Relaxed crystal structures

Li4GeS4 (P42/nmc), relaxed in r2SCAN:
{"group": "P4_2/nmc", "origin": 2, "cell": {"a": 7.802, "c": 5.846}, "sites": [["Li", "8f", 0.5289, 0.4711, 0.25], ["Ge", "2a", 0.75, 0.25, 0.75], ["S", "8g", 0.25, 0.5098, 0.0462]]}

Li4GeS4 (I-42m), relaxed in r2SCAN:
{"group": "I-42m", "cell": {"a": 5.907, "c": 10.417}, "sites": [["Ge", "2a", 0, 0, 0], ["Li", "4c", 0, 0.5, 0], ["Li", "4e", 0, 0, 0.2898], ["S", "8i", 0.2137, 0.2137, 0.1251]]}

Li4SnS4 (I41/a), relaxed in r2SCAN:
{"group": "I4_1/a", "origin": 1, "cell": {"a": 6.319, "c": 17.406}, "sites": [["Sn", "4a", 0, 0, 0], ["Li", "8e", 0, 0, 0.2183], ["Li", "8e", 0, 0, 0.3982], ["S", "16f", 0.2616, 0.2034, 0.0659]]}

Li4SnS4 (I222), relaxed in r2SCAN:
{"group": "I222", "cell": {"a": 5.869, "b": 5.757, "c": 10.902}, "sites": [["Sn", "2a", 0, 0, 0], ["Li", "2b", 0.5, 0, 0], ["Li", "2c", 0, 0, 0.5], ["Li", "4j", 0, 0.5, 0.2342], ["S", "8k", 0.2516, 0.2331, 0.1238]]}

Li4SnS4 (I-4), relaxed in r2SCAN:
{"group": "I-4", "cell": {"a": 6.069, "c": 10.417}, "sites": [["Sn", "2a", 0, 0, 0], ["Li", "2b", 0, 0, 0.5], ["Li", "2c", 0, 0.5, 0.25], ["Li", "4f", 0, 0.5, -0.0387], ["S", "8g", 0.2231, 0.2592, 0.116]]}

Li4GeS4 (I-4), relaxed in r2SCAN:
{"group": "I-4", "cell": {"a": 5.884, "c": 10.496}, "sites": [["Ge", "2a", 0, 0, 0], ["Li", "2b", 0, 0, 0.5], ["Li", "2c", 0, 0.5, 0.25], ["Li", "4f", 0, 0.5, -0.0348], ["S", "8g", 0.209, 0.2422, 0.1135]]}

Li4SnS4 (I41), relaxed in r2SCAN:
{"group": "I4_1", "cell": {"a": 5.966, "c": 22.415}, "sites": [["Sn", "4a", 0, 0, -0.003], ["Li", "4a", 0, 0, 0.1349], ["Li", "4a", 0, 0, 0.2689], ["Li", "4a", 0, 0, 0.5145], ["Li", "4a", 0, 0, 0.7533], ["S", "8b", 0.2185, 0.2361, 0.0624], ["S", "8b", 0.263, -0.2426, -0.0512]]}

Li4SnS4 (I-42m), relaxed in r2SCAN:
{"group": "I-42m", "cell": {"a": 6.134, "c": 10.231}, "sites": [["Sn", "2a", 0, 0, 0], ["Li", "4d", 0, 0.5, 0.25], ["Li", "4e", 0, 0, 0.3155], ["S", "8i", 0.2155, 0.2155, 0.1464]]}

Li4SnS4 (I41), relaxed in r2SCAN:
{"group": "I4_1", "cell": {"a": 5.935, "c": 20.92}, "sites": [["Sn", "4a", 0, 0, 0], ["Li", "4a", 0, 0, 0.1514], ["Li", "4a", 0, 0, 0.367], ["Li", "4a", 0, 0, 0.5244], ["Li", "4a", 0, 0, 0.7646], ["S", "8b", 0.2181, 0.2315, 0.0723], ["S", "8b", 0.2436, -0.2695, -0.0514]]}

Li4TiS4 (I-4), relaxed in r2SCAN:
{"group": "I-4", "cell": {"a": 5.93, "c": 10.715}, "sites": [["Ti", "2a", 0, 0, 0], ["Li", "2b", 0, 0, 0.5], ["Li", "2c", 0, 0.5, 0.25], ["Li", "4f", 0, 0.5, -0.0357], ["S", "8g", 0.2114, 0.2508, 0.1091]]}

Li4SnS4 (I222), relaxed in PBEsol:
{"group": "I222", "cell": {"a": 5.736, "b": 5.839, "c": 10.765}, "sites": [["Li", "2a", 0, 0, 0], ["Li", "2b", 0.5, 0, 0], ["Li", "4i", 0, 0, 0.2665], ["Sn", "2d", 0, 0.5, 0], ["S", "8k", 0.2341, 0.2467, 0.1254]]}

Li4SnS4 (C2), relaxed in PBEsol:
{"group": "I2", "cell": {"a": 6.134, "b": 6.002, "c": 9.754, "beta": 93.96}, "sites": [["Sn", "2a", 0, 0, 0], ["Li", "4c", -0.0323, 0.5079, 0.2601], ["Li", "4c", 0.138, 0.0905, 0.3896], ["S", "4c", 0.2105, 0.2301, 0.1611], ["S", "4c", -0.2445, -0.2428, 0.113]]}

Li4SnS4 (Fmm2), relaxed in PBEsol:
{"group": "Fmm2", "cell": {"a": 9.238, "b": 8.351, "c": 9.101}, "sites": [["Sn", "4a", 0, 0, 0], ["Li", "8b", 0.25, 0.25, 0.2349], ["Li", "8d", 0.1407, 0, 0.41], ["S", "8d", 0.225, 0, 0.1323], ["S", "8c", 0, 0.2433, -0.1463]]}

Li4SnS4 (P-421c), relaxed in PBEsol:
{"group": "P-42_1c", "cell": {"a": 7.246, "c": 6.293}, "sites": [["Sn", "2a", 0, 0, 0], ["S", "8e", 0.2587, 0.0956, 0.2107], ["Li", "8e", 0.1056, 0.3013, 0.4725]]}

Li4SiS4 (P42/nmc), relaxed in PBEsol:
{"group": "P4_2/nmc", "origin": 2, "cell": {"a": 7.674, "c": 5.789}, "sites": [["Li", "8f", 0.5295, 0.4705, 0.25], ["Si", "2a", 0.75, 0.25, 0.75], ["S", "8g", 0.25, 0.5155, 0.051]]}

Li5InS4 (I222), relaxed in r2SCAN:
{"group": "I222", "cell": {"a": 6.065, "b": 6.076, "c": 10.655}, "sites": [["In", "2a", 0, 0, 0], ["Li", "2b", 0.5, 0, 0], ["Li", "4i", 0, 0, 0.2964], ["Li", "4j", 0, 0.5, 0.2221], ["S", "8k", 0.2435, 0.2085, 0.1411]]}
